Relaxed structures from a DFT study of Co on Ni's site at the 1/2⟨110⟩ edge dislocation in Ni (Fm-3m)

They can include metastable forms and reference structures, such as a clean host or a free molecule. Learned potentials proposed many of the starting structures, and made any amorphous part.

The defect in the dipole's cell (CoNi743, net moment 479.6 μB), relaxed in RPBE with the first 504 atoms held:
744
Lattice="39.1815 0 0 0.065 24.6281 2.177 0 0 8.7077" pbc="T T T"
Ni 5.108 1.244 0.644
Ni 7.734 1.296 0.631
Ni 10.379 1.299 0.629
Ni 13.014 1.258 0.639
Ni 28.683 6.847 0.636
Ni 23.668 6.92 0.636
Ni 26.174 6.865 0.636
Ni 31.193 6.863 0.636
Ni 33.701 6.915 0.635
Ni 21.172 7.009 0.636
Ni 36.202 7.001 0.634
Ni 18.698 7.128 0.649
Ni 38.684 7.111 0.64
Ni 31.269 0.728 0.726
Ni 33.866 0.796 0.716
Ni 36.464 0.9 0.699
Ni 18.248 1.038 0.679
Ni 39.068 1.021 0.682
Ni 2.495 1.144 0.663
Ni 15.633 1.165 0.658
Ni 1.95 7.242 0.672
Ni 16.267 7.271 0.694
Ni 4.35 7.377 0.751
Ni 13.881 7.39 0.792
Ni 6.726 7.414 0.866
Ni 9.112 7.386 0.933
Ni 11.504 7.396 0.901
Ni 17.029 3.124 1.344
Ni 3.725 3.226 1.322
Ni 14.4 3.247 1.309
Ni 6.372 3.305 1.284
Ni 9.052 3.316 1.261
Ni 11.738 3.307 1.273
Ni 24.807 2.797 1.403
Ni 27.382 2.752 1.409
Ni 29.956 2.751 1.409
Ni 32.53 2.794 1.404
Ni 22.227 2.881 1.39
Ni 35.106 2.874 1.392
Ni 19.637 2.994 1.37
Ni 37.691 2.981 1.375
Ni 1.107 3.103 1.352
Ni 29.931 8.911 1.356
Ni 32.411 8.943 1.363
Ni 34.887 9.013 1.372
Ni 37.35 9.117 1.386
Ni 0.614 9.246 1.412
Ni 17.6 9.268 1.424
Ni 34.765 15.207 1.408
Ni 3.046 9.382 1.454
Ni 15.171 9.404 1.471
Ni 5.475 9.473 1.51
Ni 12.743 9.474 1.529
Ni 37.196 15.342 1.452
Ni 0.458 15.472 1.48
Ni 2.919 15.581 1.495
Ni 5.393 15.655 1.505
Ni 7.874 15.692 1.512
Ni 10.355 15.694 1.513
Ni 12.835 15.663 1.506
Ni 7.901 9.487 1.557
Ni 10.321 9.48 1.565
Ni 7.706 5.32 1.839
Ni 10.4 5.315 1.826
Ni 4.979 5.29 1.928
Ni 13.115 5.297 1.888
Ni 18.449 5.08 2.047
Ni 2.304 5.186 2.016
Ni 15.824 5.208 1.991
Ni 26.131 4.813 2.101
Ni 28.675 4.793 2.104
Ni 31.219 4.811 2.102
Ni 23.583 4.872 2.093
Ni 33.765 4.868 2.095
Ni 21.026 4.964 2.076
Ni 36.318 4.956 2.081
Ni 38.884 5.065 2.058
Ni 33.618 11.035 2.101
Ni 36.073 11.129 2.122
Ni 38.519 11.255 2.146
Ni 6.521 23.87 2.143
Ni 9.123 23.899 2.14
Ni 11.729 23.88 2.143
Ni 1.777 11.389 2.175
Ni 4.22 11.498 2.208
Ni 13.998 11.509 2.219
Ni 6.668 11.551 2.242
Ni 35.863 17.345 2.189
Ni 38.304 17.478 2.225
Ni 1.602 17.592 2.234
Ni 4.101 17.68 2.233
Ni 6.608 17.737 2.232
Ni 11.627 17.743 2.233
Ni 9.118 17.758 2.233
Ni 32.679 23.351 2.227
Ni 35.293 23.446 2.207
Ni 37.903 23.568 2.189
Ni 1.325 23.69 2.171
Ni 3.924 23.797 2.155
Ni 14.329 23.814 2.152
Ni 9.111 11.559 2.261
Ni 11.552 11.55 2.251
Ni 1.19 1.083 2.85
Ni 16.941 1.103 2.846
Ni 3.801 1.199 2.83
Ni 14.324 1.217 2.825
Ni 6.419 1.277 2.813
Ni 9.055 1.302 2.806
Ni 11.7 1.285 2.81
Ni 29.938 6.85 2.813
Ni 24.92 6.888 2.813
Ni 27.428 6.852 2.813
Ni 32.447 6.885 2.813
Ni 22.418 6.961 2.812
Ni 34.953 6.954 2.812
Ni 19.931 7.065 2.817
Ni 37.446 7.053 2.812
Ni 0.732 7.174 2.829
Ni 17.476 7.196 2.843
Ni 34.812 13.142 2.85
Ni 29.968 0.711 2.905
Ni 32.568 0.757 2.899
Ni 35.164 0.845 2.885
Ni 37.765 0.959 2.868
Ni 3.156 7.313 2.882
Ni 15.07 7.342 2.914
Ni 37.253 13.266 2.881
Ni 0.512 13.399 2.909
Ni 2.961 13.516 2.931
Ni 5.305 19.762 2.947
Ni 7.85 19.805 2.942
Ni 10.393 19.809 2.942
Ni 12.938 19.773 2.947
Ni 5.539 7.412 2.986
Ni 12.693 7.405 3.028
Ni 5.42 13.593 2.951
Ni 7.882 13.627 2.967
Ni 10.342 13.628 2.97
Ni 12.802 13.6 2.956
Ni 36.792 19.465 3.01
Ni 0.195 19.583 2.977
Ni 2.755 19.685 2.958
Ni 7.917 7.398 3.088
Ni 10.31 7.385 3.107
Ni 34.149 19.347 3.078
Ni 7.709 3.316 3.446
Ni 10.396 3.313 3.439
Ni 38.988 3.041 3.541
Ni 18.335 3.058 3.535
Ni 2.413 3.166 3.515
Ni 15.718 3.189 3.505
Ni 5.044 3.275 3.48
Ni 13.074 3.287 3.467
Ni 31.171 8.923 3.536
Ni 33.65 8.973 3.544
Ni 28.669 2.746 3.586
Ni 23.518 2.835 3.574
Ni 26.095 2.769 3.584
Ni 31.243 2.767 3.585
Ni 33.817 2.83 3.576
Ni 20.934 2.935 3.558
Ni 36.397 2.925 3.561
Ni 36.121 9.061 3.555
Ni 38.576 9.179 3.574
Ni 1.832 9.315 3.608
Ni 16.385 9.34 3.623
Ni 35.98 15.273 3.609
Ni 38.416 15.409 3.645
Ni 3.975 21.765 3.647
Ni 6.55 21.832 3.638
Ni 11.697 21.841 3.638
Ni 14.274 21.78 3.647
Ni 9.123 21.859 3.636
Ni 4.26 9.437 3.658
Ni 13.957 9.45 3.677
Ni 6.689 9.487 3.714
Ni 9.111 9.482 3.743
Ni 11.531 9.481 3.729
Ni 1.686 15.53 3.666
Ni 4.155 15.623 3.677
Ni 6.633 15.678 3.686
Ni 9.115 15.697 3.69
Ni 11.595 15.683 3.687
Ni 35.373 21.423 3.711
Ni 37.983 21.548 3.684
Ni 1.394 21.666 3.663
Ni 9.055 5.318 4.001
Ni 11.751 5.312 4.023
Ni 6.346 5.315 4.052
Ni 14.48 5.262 4.12
Ni 19.742 5.019 4.241
Ni 37.598 5.008 4.248
Ni 0.997 5.125 4.218
Ni 17.145 5.144 4.201
Ni 3.63 5.245 4.156
Ni 24.858 4.838 4.275
Ni 27.404 4.798 4.28
Ni 29.947 4.797 4.28
Ni 32.491 4.835 4.277
Ni 22.306 4.915 4.263
Ni 35.04 4.909 4.266
Ni 32.387 11.005 4.269
Ni 34.847 11.077 4.288
Ni 37.297 11.19 4.31
Ni 0.557 11.322 4.337
Ni 34.66 17.274 4.329
Ni 2.625 23.747 4.339
Ni 5.222 23.839 4.325
Ni 15.63 23.765 4.337
Ni 7.821 23.89 4.318
Ni 10.426 23.895 4.318
Ni 13.029 23.852 4.323
Ni 2.998 11.449 4.368
Ni 5.444 11.532 4.402
Ni 12.774 11.536 4.413
Ni 15.22 11.467 4.377
Ni 7.89 11.559 4.431
Ni 10.331 11.557 4.436
Ni 37.078 17.414 4.389
Ni 0.359 17.538 4.409
Ni 2.849 17.64 4.411
Ni 5.354 17.713 4.409
Ni 12.881 17.723 4.41
Ni 7.863 17.752 4.409
Ni 10.373 17.755 4.41
Ni 33.986 23.393 4.394
Ni 36.598 23.506 4.375
Ni 39.206 23.63 4.357
Ni 18.248 1.038 5.032
Ni 39.068 1.021 5.036
Ni 2.495 1.144 5.017
Ni 5.109 1.244 4.998
Ni 15.633 1.165 5.012
Ni 7.734 1.296 4.985
Ni 10.379 1.299 4.983
Ni 13.014 1.258 4.993
Ni 28.683 6.847 4.99
Ni 23.668 6.92 4.989
Ni 26.174 6.865 4.99
Ni 31.193 6.863 4.99
Ni 33.701 6.915 4.989
Ni 21.172 7.009 4.99
Ni 36.202 7.001 4.988
Ni 18.698 7.128 5.003
Ni 38.684 7.111 4.994
Ni 1.95 7.242 5.026
Ni 16.267 7.271 5.048
Ni 33.589 13.097 5.01
Ni 36.033 13.2 5.043
Ni 31.269 0.728 5.08
Ni 33.866 0.796 5.069
Ni 36.464 0.9 5.053
Ni 4.35 7.376 5.105
Ni 13.881 7.39 5.146
Ni 38.473 13.333 5.073
Ni 1.735 13.461 5.097
Ni 4.189 13.56 5.118
Ni 6.651 13.615 5.137
Ni 9.112 13.63 5.148
Ni 11.572 13.618 5.142
Ni 14.032 13.571 5.123
Ni 1.477 19.636 5.143
Ni 4.031 19.727 5.128
Ni 6.578 19.788 5.12
Ni 9.122 19.812 5.119
Ni 11.665 19.796 5.121
Ni 6.726 7.414 5.22
Ni 35.48 19.403 5.214
Ni 38.089 19.525 5.168
Ni 9.112 7.386 5.287
Ni 11.504 7.395 5.255
Ni 6.372 3.305 5.638
Ni 9.051 3.316 5.615
Ni 11.738 3.307 5.626
Ni 22.227 2.881 5.744
Ni 35.106 2.874 5.746
Ni 19.637 2.994 5.724
Ni 37.691 2.981 5.728
Ni 1.107 3.103 5.706
Ni 17.029 3.124 5.698
Ni 3.725 3.226 5.675
Ni 14.4 3.247 5.663
Ni 29.931 8.911 5.71
Ni 32.411 8.943 5.716
Ni 34.887 9.013 5.726
Ni 37.35 9.117 5.739
Ni 24.807 2.797 5.757
Ni 27.382 2.752 5.762
Ni 29.956 2.751 5.763
Ni 32.53 2.794 5.758
Ni 0.614 9.246 5.765
Ni 17.6 9.268 5.778
Ni 3.046 9.382 5.808
Ni 15.171 9.404 5.825
Ni 34.765 15.207 5.761
Ni 37.196 15.342 5.806
Ni 0.458 15.472 5.834
Ni 2.919 15.581 5.849
Ni 0.1 21.609 5.85
Ni 2.686 21.719 5.832
Ni 5.263 21.803 5.819
Ni 12.985 21.815 5.818
Ni 7.837 21.851 5.813
Ni 10.41 21.855 5.814
Ni 5.475 9.473 5.864
Ni 7.901 9.487 5.911
Ni 10.321 9.48 5.919
Ni 12.743 9.474 5.883
Ni 5.393 15.655 5.858
Ni 7.874 15.692 5.866
Ni 10.355 15.694 5.867
Ni 12.835 15.663 5.86
Ni 34.06 21.365 5.905
Ni 36.681 21.485 5.874
Ni 7.706 5.32 6.193
Ni 10.4 5.315 6.18
Ni 13.115 5.297 6.241
Ni 15.824 5.208 6.345
Ni 4.98 5.29 6.282
Ni 23.583 4.872 6.447
Ni 33.765 4.868 6.449
Ni 21.026 4.964 6.43
Ni 36.318 4.956 6.435
Ni 18.449 5.08 6.401
Ni 38.884 5.065 6.412
Ni 2.304 5.186 6.37
Ni 26.131 4.813 6.455
Ni 28.675 4.793 6.458
Ni 31.219 4.811 6.456
Ni 33.618 11.035 6.455
Ni 36.073 11.129 6.476
Ni 38.519 11.255 6.5
Ni 1.777 11.389 6.529
Ni 35.863 17.345 6.543
Ni 37.903 23.568 6.542
Ni 1.325 23.69 6.525
Ni 3.924 23.797 6.508
Ni 14.329 23.814 6.506
Ni 6.521 23.87 6.497
Ni 9.123 23.899 6.494
Ni 11.729 23.88 6.496
Ni 4.22 11.498 6.562
Ni 13.998 11.509 6.572
Ni 6.668 11.551 6.596
Ni 9.111 11.559 6.614
Ni 11.552 11.55 6.605
Ni 38.304 17.478 6.579
Ni 1.602 17.592 6.588
Ni 4.101 17.68 6.587
Ni 6.608 17.737 6.586
Ni 11.627 17.743 6.587
Ni 9.118 17.758 6.587
Ni 32.679 23.351 6.581
Ni 35.293 23.446 6.561
Ni 35.164 0.845 7.239
Ni 37.765 0.959 7.222
Ni 1.19 1.083 7.204
Ni 16.941 1.103 7.2
Ni 3.801 1.199 7.184
Ni 14.324 1.217 7.179
Ni 6.419 1.277 7.167
Ni 9.056 1.302 7.16
Ni 11.699 1.285 7.164
Ni 29.938 6.85 7.167
Ni 24.92 6.888 7.167
Ni 27.428 6.852 7.167
Ni 32.447 6.885 7.167
Ni 22.418 6.961 7.166
Ni 34.953 6.954 7.166
Ni 19.931 7.065 7.171
Ni 37.446 7.053 7.167
Ni 0.732 7.174 7.183
Ni 17.476 7.196 7.197
Ni 3.156 7.313 7.236
Ni 34.812 13.142 7.204
Ni 37.253 13.266 7.235
Ni 29.968 0.711 7.259
Ni 32.568 0.757 7.253
Ni 15.07 7.342 7.268
Ni 5.539 7.412 7.34
Ni 0.512 13.399 7.263
Ni 2.961 13.516 7.285
Ni 5.42 13.593 7.305
Ni 7.882 13.627 7.321
Ni 10.342 13.628 7.324
Ni 12.802 13.6 7.31
Ni 0.195 19.583 7.331
Ni 2.755 19.685 7.312
Ni 5.305 19.762 7.3
Ni 7.85 19.805 7.296
Ni 10.393 19.809 7.296
Ni 12.938 19.773 7.301
Ni 7.917 7.398 7.442
Ni 12.694 7.405 7.382
Ni 34.149 19.347 7.432
Ni 36.792 19.465 7.364
Ni 10.31 7.385 7.461
Ni 5.044 3.275 7.834
Ni 7.709 3.316 7.8
Ni 10.396 3.314 7.793
Ni 13.074 3.287 7.821
Ni 28.669 2.746 7.94
Ni 23.518 2.835 7.928
Ni 26.095 2.769 7.938
Ni 31.243 2.767 7.939
Ni 33.817 2.83 7.93
Ni 20.934 2.935 7.912
Ni 36.397 2.925 7.915
Ni 38.988 3.041 7.895
Ni 18.335 3.058 7.889
Ni 2.413 3.167 7.869
Ni 15.718 3.19 7.859
Ni 31.171 8.923 7.89
Ni 33.65 8.973 7.898
Ni 36.121 9.061 7.909
Ni 38.576 9.179 7.928
Ni 1.832 9.315 7.962
Ni 16.385 9.34 7.977
Ni 4.26 9.437 8.012
Ni 13.957 9.45 8.031
Ni 35.98 15.273 7.963
Ni 38.416 15.409 7.999
Ni 1.686 15.53 8.02
Ni 4.155 15.623 8.031
Ni 6.633 15.678 8.04
Ni 9.115 15.697 8.045
Ni 11.595 15.683 8.042
Ni 37.984 21.548 8.038
Ni 1.394 21.666 8.017
Ni 3.975 21.765 8.001
Ni 6.55 21.832 7.992
Ni 11.697 21.841 7.992
Ni 14.274 21.78 8.001
Ni 9.123 21.859 7.99
Ni 6.689 9.487 8.068
Ni 9.111 9.482 8.098
Ni 11.531 9.481 8.083
Ni 35.373 21.423 8.065
Ni 6.346 5.315 8.406
Ni 9.054 5.318 8.355
Ni 11.751 5.312 8.377
Ni 3.63 5.245 8.51
Ni 14.48 5.262 8.474
Ni 24.858 4.838 8.629
Ni 27.404 4.798 8.634
Ni 29.947 4.797 8.635
Ni 32.491 4.835 8.631
Ni 22.306 4.915 8.617
Ni 35.04 4.909 8.62
Ni 19.742 5.019 8.595
Ni 37.598 5.008 8.602
Ni 0.997 5.125 8.572
Ni 17.145 5.144 8.556
Ni 32.387 11.005 8.623
Ni 34.847 11.077 8.642
Ni 37.297 11.19 8.664
Ni 0.557 11.322 8.691
Ni 2.998 11.449 8.722
Ni 15.22 11.467 8.731
Ni 34.66 17.274 8.683
Ni 37.078 17.414 8.743
Ni 33.986 23.393 8.749
Ni 36.598 23.506 8.729
Ni 39.206 23.63 8.711
Ni 2.625 23.747 8.694
Ni 5.222 23.839 8.679
Ni 15.63 23.765 8.691
Ni 7.821 23.89 8.672
Ni 10.426 23.895 8.672
Ni 13.029 23.852 8.677
Ni 5.444 11.532 8.757
Ni 12.774 11.536 8.767
Ni 7.89 11.559 8.785
Ni 10.331 11.557 8.79
Ni 0.359 17.538 8.763
Ni 2.85 17.64 8.765
Ni 5.354 17.713 8.763
Ni 12.881 17.723 8.764
Ni 7.863 17.752 8.763
Ni 10.373 17.755 8.764
Ni 33.589 13.097 9.364
Ni 36.033 13.2 9.397
Ni 38.473 13.333 9.427
Ni 1.735 13.461 9.452
Ni 4.189 13.56 9.472
Ni 6.651 13.615 9.491
Ni 9.112 13.63 9.502
Ni 11.572 13.618 9.496
Ni 14.032 13.571 9.477
Ni 38.089 19.525 9.522
Ni 1.477 19.636 9.497
Ni 4.031 19.727 9.482
Ni 6.578 19.788 9.475
Ni 9.121 19.812 9.473
Ni 11.665 19.796 9.475
Ni 35.48 19.403 9.569
Ni 36.681 21.485 10.228
Ni 0.1 21.609 10.204
Ni 2.686 21.719 10.186
Ni 5.263 21.803 10.173
Ni 12.985 21.815 10.173
Ni 7.837 21.851 10.168
Ni 10.41 21.855 10.168
Ni 34.06 21.365 10.259
Ni 26.06 0.731 0.726
Ni 28.665 0.706 0.728
Ni 23.459 0.802 0.715
Ni 20.858 0.91 0.698
Ni 25.067 15.14 1.349
Ni 24.97 8.948 1.364
Ni 27.449 8.913 1.356
Ni 22.498 9.021 1.375
Ni 20.04 9.131 1.393
Ni 32.336 15.126 1.351
Ni 22.643 15.224 1.406
Ni 20.212 15.353 1.451
Ni 17.768 15.489 1.479
Ni 15.308 15.595 1.495
Ni 28.704 17.22 1.934
Ni 26.306 17.207 1.98
Ni 31.092 17.194 1.989
Ni 23.775 11.044 2.103
Ni 26.234 10.991 2.083
Ni 28.695 10.974 2.074
Ni 31.156 10.986 2.083
Ni 21.322 11.141 2.126
Co 23.933 17.221 2.091
Ni 33.467 17.216 2.102
Ni 18.88 11.272 2.152
Ni 16.441 11.41 2.183
Ni 21.551 17.353 2.185
Ni 19.107 17.492 2.224
Ni 16.63 17.608 2.233
Ni 14.134 17.693 2.233
Ni 27.404 23.309 2.239
Ni 30.05 23.307 2.239
Ni 24.772 23.355 2.228
Ni 22.154 23.454 2.208
Ni 19.539 23.582 2.188
Ni 16.931 23.709 2.169
Ni 27.478 13.049 2.788
Ni 29.919 13.046 2.789
Ni 25.034 13.075 2.814
Ni 32.365 13.067 2.815
Ni 22.589 13.153 2.85
Ni 27.362 0.712 2.905
Ni 24.759 0.761 2.898
Ni 22.159 0.853 2.884
Ni 19.554 0.973 2.865
Ni 20.149 13.278 2.883
Ni 17.709 13.417 2.911
Ni 15.26 13.531 2.935
Ni 20.64 19.477 3.015
Ni 18.051 19.599 2.979
Ni 15.488 19.701 2.958
Ni 23.304 19.345 3.091
Ni 26.025 19.298 3.193
Ni 28.723 19.288 3.223
Ni 31.426 19.287 3.183
Ni 26.209 8.926 3.536
Ni 28.69 8.908 3.532
Ni 23.733 8.979 3.546
Ni 26.283 15.124 3.5
Ni 28.702 15.124 3.478
Ni 31.122 15.117 3.502
Ni 23.855 15.17 3.549
Ni 21.267 9.072 3.56
Ni 18.818 9.197 3.583
Ni 33.551 15.156 3.557
Ni 21.424 15.28 3.608
Ni 18.991 15.424 3.644
Ni 16.54 15.546 3.665
Ni 14.072 15.634 3.678
Ni 32.739 21.32 3.747
Ni 22.066 21.431 3.713
Ni 19.453 21.562 3.685
Ni 16.857 21.683 3.663
Ni 24.707 21.325 3.752
Ni 27.383 21.293 3.782
Ni 30.07 21.288 3.78
Ni 27.506 17.218 4.121
Ni 29.9 17.211 4.126
Ni 25.123 17.202 4.203
Ni 32.28 17.189 4.221
Ni 25.004 11.011 4.269
Ni 27.465 10.979 4.253
Ni 29.925 10.977 4.254
Ni 22.547 11.086 4.291
Ni 20.1 11.204 4.315
Ni 17.66 11.343 4.344
Ni 22.746 17.277 4.32
Ni 20.334 17.425 4.385
Ni 17.874 17.554 4.407
Ni 15.384 17.654 4.411
Ni 26.085 23.325 4.412
Ni 28.728 23.303 4.417
Ni 31.367 23.322 4.411
Ni 23.462 23.399 4.395
Ni 20.846 23.517 4.375
Ni 18.234 23.647 4.355
Ni 28.698 13.046 4.961
Ni 23.811 13.103 5.01
Ni 26.257 13.057 4.975
Ni 31.141 13.051 4.977
Ni 21.368 13.21 5.044
Ni 26.06 0.731 5.079
Ni 28.665 0.706 5.082
Ni 23.459 0.802 5.069
Ni 20.857 0.91 5.052
Ni 18.93 13.349 5.075
Ni 16.486 13.479 5.1
Ni 14.212 19.741 5.129
Ni 16.768 19.653 5.144
Ni 21.959 19.41 5.221
Ni 19.341 19.539 5.171
Ni 24.66 19.314 5.325
Ni 32.792 19.306 5.309
Ni 27.378 19.29 5.395
Ni 30.069 19.285 5.39
Ni 24.97 8.947 5.718
Ni 27.449 8.913 5.71
Ni 22.498 9.02 5.729
Ni 20.04 9.131 5.747
Ni 25.068 15.136 5.699
Ni 27.492 15.124 5.66
Ni 29.911 15.119 5.662
Ni 32.336 15.127 5.705
Ni 22.64 15.215 5.758
Ni 20.211 15.354 5.805
Ni 17.768 15.489 5.833
Ni 15.308 15.595 5.849
Ni 15.564 21.736 5.831
Ni 26.041 21.301 5.947
Ni 31.408 21.295 5.943
Ni 23.383 21.37 5.908
Ni 20.758 21.496 5.875
Ni 18.153 21.625 5.85
Ni 28.726 21.289 5.963
Ni 26.315 17.205 6.332
Ni 28.703 17.22 6.288
Ni 31.092 17.194 6.343
Ni 26.234 10.99 6.437
Ni 28.695 10.974 6.428
Ni 31.156 10.986 6.437
Ni 23.936 17.223 6.445
Ni 23.775 11.041 6.458
Ni 21.322 11.14 6.48
Ni 18.879 11.273 6.505
Ni 16.441 11.41 6.537
Ni 33.468 17.216 6.456
Ni 21.543 17.352 6.539
Ni 19.539 23.582 6.542
Ni 16.931 23.709 6.523
Ni 19.108 17.493 6.578
Ni 16.632 17.608 6.587
Ni 14.134 17.693 6.587
Ni 27.404 23.309 6.593
Ni 30.05 23.307 6.593
Ni 24.771 23.356 6.581
Ni 22.154 23.454 6.562
Ni 27.478 13.048 7.142
Ni 29.919 13.046 7.143
Ni 22.159 0.853 7.238
Ni 19.554 0.973 7.219
Ni 25.034 13.074 7.168
Ni 32.365 13.067 7.169
Ni 22.588 13.15 7.204
Ni 20.149 13.279 7.237
Ni 27.362 0.712 7.258
Ni 24.759 0.761 7.252
Ni 17.709 13.417 7.265
Ni 15.26 13.531 7.289
Ni 18.051 19.599 7.333
Ni 15.488 19.701 7.312
Ni 23.293 19.354 7.443
Ni 20.641 19.476 7.369
Ni 26.02 19.292 7.548
Ni 31.426 19.287 7.537
Ni 28.722 19.287 7.577
Ni 28.701 15.123 7.833
Ni 26.209 8.925 7.89
Ni 28.69 8.908 7.886
Ni 23.733 8.979 7.9
Ni 21.267 9.071 7.914
Ni 18.818 9.197 7.937
Ni 26.281 15.123 7.852
Ni 31.122 15.117 7.856
Ni 23.854 15.163 7.904
Ni 33.551 15.156 7.911
Ni 21.426 15.281 7.962
Ni 18.992 15.424 7.998
Ni 16.54 15.546 8.019
Ni 14.072 15.634 8.032
Ni 19.453 21.562 8.039
Ni 16.857 21.683 8.017
Ni 24.706 21.326 8.103
Ni 27.381 21.291 8.136
Ni 30.069 21.288 8.134
Ni 32.739 21.32 8.101
Ni 22.067 21.431 8.068
Ni 27.505 17.217 8.476
Ni 29.9 17.211 8.481
Ni 25.004 11.011 8.624
Ni 27.465 10.978 8.607
Ni 29.925 10.977 8.608
Ni 22.547 11.086 8.646
Ni 25.123 17.196 8.565
Ni 32.28 17.189 8.575
Ni 20.099 11.201 8.668
Ni 17.66 11.343 8.698
Ni 22.748 17.279 8.679
Ni 20.333 17.426 8.741
Ni 23.462 23.398 8.749
Ni 20.846 23.517 8.729
Ni 18.234 23.647 8.709
Ni 17.874 17.554 8.762
Ni 15.384 17.654 8.764
Ni 26.085 23.325 8.765
Ni 28.727 23.303 8.771
Ni 31.367 23.322 8.765
Ni 28.698 13.046 9.315
Ni 26.258 13.054 9.328
Ni 31.141 13.051 9.33
Ni 23.81 13.108 9.363
Ni 21.366 13.207 9.397
Ni 18.93 13.349 9.428
Ni 16.486 13.479 9.454
Ni 19.34 19.54 9.525
Ni 14.212 19.741 9.482
Ni 16.767 19.653 9.498
Ni 21.956 19.415 9.575
Ni 24.658 19.304 9.68
Ni 27.38 19.29 9.748
Ni 30.069 19.285 9.744
Ni 32.793 19.306 9.663
Ni 27.491 15.124 10.014
Ni 29.91 15.119 10.016
Ni 20.757 21.497 10.229
Ni 18.153 21.625 10.204
Ni 15.564 21.736 10.185
Ni 26.039 21.3 10.3
Ni 28.726 21.29 10.316
Ni 31.408 21.295 10.297
Ni 23.385 21.368 10.263
